Relaxed surfaces of Mo8O23 (P2/c)

Miller indices refer to the conventional cell with roughly a = 13.4 Å, b = 4.1 Å, c = 16.9 Å, beta = 106.2°. A slab's termination, or an adsorbate's site, needn't be the most stable one. Unless it was free, the lattice is the bulk crystal's, which may come from another functional.

A (010) slab (32 Mo and 92 O atoms), relaxed in r2SCAN+U with the first 54 atoms held:
124
Lattice="13.4144 0 0 -4.773 16.3 0 0 0 22.8028" pbc="T T F"
O 6.993 1.275 5.855
O 4.03 6.87 5.859
O 1.539 9.423 5.975
O 4.712 15.027 5.972
O 1.295 3.812 6.056
O 9.74 4.334 6.058
O 9.933 9.621 6.072
O -3.688 14.821 6.073
Mo 6.956 1.461 7.51
Mo 4.068 6.686 7.515
Mo 1.402 9.479 7.634
Mo 4.85 14.969 7.63
Mo 1.37 4.059 7.689
Mo 9.653 4.089 7.691
Mo 9.775 9.485 7.711
Mo -3.524 14.963 7.712
O 5.285 2.317 7.75
O 8.148 2.771 7.816
O 2.872 5.379 7.823
O 5.737 5.829 7.755
O 10.848 2.547 7.908
O 0.169 5.601 7.893
O 8.242 8.214 7.868
O 0.313 10.97 7.889
O 8.388 10.98 7.927
O -2.136 13.471 7.929
O 5.94 13.478 7.881
O -1.992 16.237 7.858
O 11.046 8.024 8.049
O 0.233 8.179 7.996
O 3.188 16.189 8.049
O 6.021 16.269 7.991
O -0.021 0.123 8.051
O 5.485 8.174 8.104
O 3.065 8.261 8.052
O 2.997 10.64 8.126
O 5.76 10.921 8.143
O 0.491 13.526 8.146
O 3.255 13.809 8.12
O 0.767 16.272 8.099
O 2.694 2.621 8.168
O 8.329 5.53 8.159
O -0.009 2.772 8.334
O 11.03 5.375 8.344
O -2.259 10.817 8.322
O 8.511 13.632 8.33
Mo 3.83 1.283 8.471
Mo 12.182 1.443 8.54
Mo -1.158 6.703 8.54
Mo 7.192 6.866 8.474
Mo -1.074 12.157 8.529
Mo 7.325 12.291 8.529
Mo 4.514 9.759 8.623
Mo 1.738 14.69 8.62
O 6.905 1.59 9.991
O 4.121 6.558 9.996
O 9.562 3.947 10.09
O 1.449 4.205 10.089
O 1.506 9.365 10.136
O 9.575 9.475 10.065
O -3.323 14.978 10.066
O 4.748 15.082 10.132
O 3.886 1.204 10.17
O 11.963 1.324 10.234
O -0.932 6.824 10.233
O 7.14 6.932 10.174
O 7.183 12.099 10.215
O -0.934 12.348 10.215
O 4.514 9.737 10.326
O 1.739 14.713 10.323
Mo 6.903 1.61 11.693
Mo 4.12 6.538 11.697
Mo 1.318 4.017 11.775
Mo 9.704 4.134 11.776
Mo 1.443 9.435 11.835
Mo 9.792 9.583 11.759
Mo -3.54 14.868 11.759
Mo 4.81 15.014 11.831
O 0.116 2.684 11.993
O 10.907 5.467 11.985
O -2.386 10.907 11.98
O 8.637 13.543 11.984
O 0.314 10.777 12.143
O 5.938 13.673 12.141
O 7.872 0.033 12.212
O 5.379 2.485 12.187
O 8.145 2.784 12.176
O 2.876 5.364 12.176
O 5.644 5.663 12.195
O 3.152 8.115 12.216
O -2.417 8.257 12.236
O 8.664 16.194 12.234
O 2.627 0.003 12.323
O 5.451 0.11 12.255
O 5.572 8.038 12.255
O 8.394 8.145 12.318
O 10.636 0.06 12.43
O 2.689 2.795 12.407
O 10.787 2.826 12.364
O 0.235 5.325 12.365
O 8.337 5.351 12.422
O 0.388 8.09 12.433
O 8.486 10.735 12.392
O -2.232 13.713 12.382
O 5.775 10.919 12.486
O 0.477 13.53 12.487
Mo 12.163 1.351 12.586
Mo -1.14 6.798 12.585
O 2.904 10.465 12.556
Mo -1.031 12.205 12.611
Mo 7.283 12.245 12.612
O 3.348 13.984 12.554
Mo 3.787 1.322 12.677
Mo 7.236 6.827 12.68
Mo 4.575 9.617 12.793
Mo 1.677 14.833 12.792
O 12.316 1.467 14.227
O -1.298 6.679 14.226
O -1.104 11.962 14.245
O 7.349 12.489 14.247
O 3.921 1.275 14.336
O 7.101 6.883 14.339
O 4.615 9.431 14.448
O 1.639 15.021 14.447
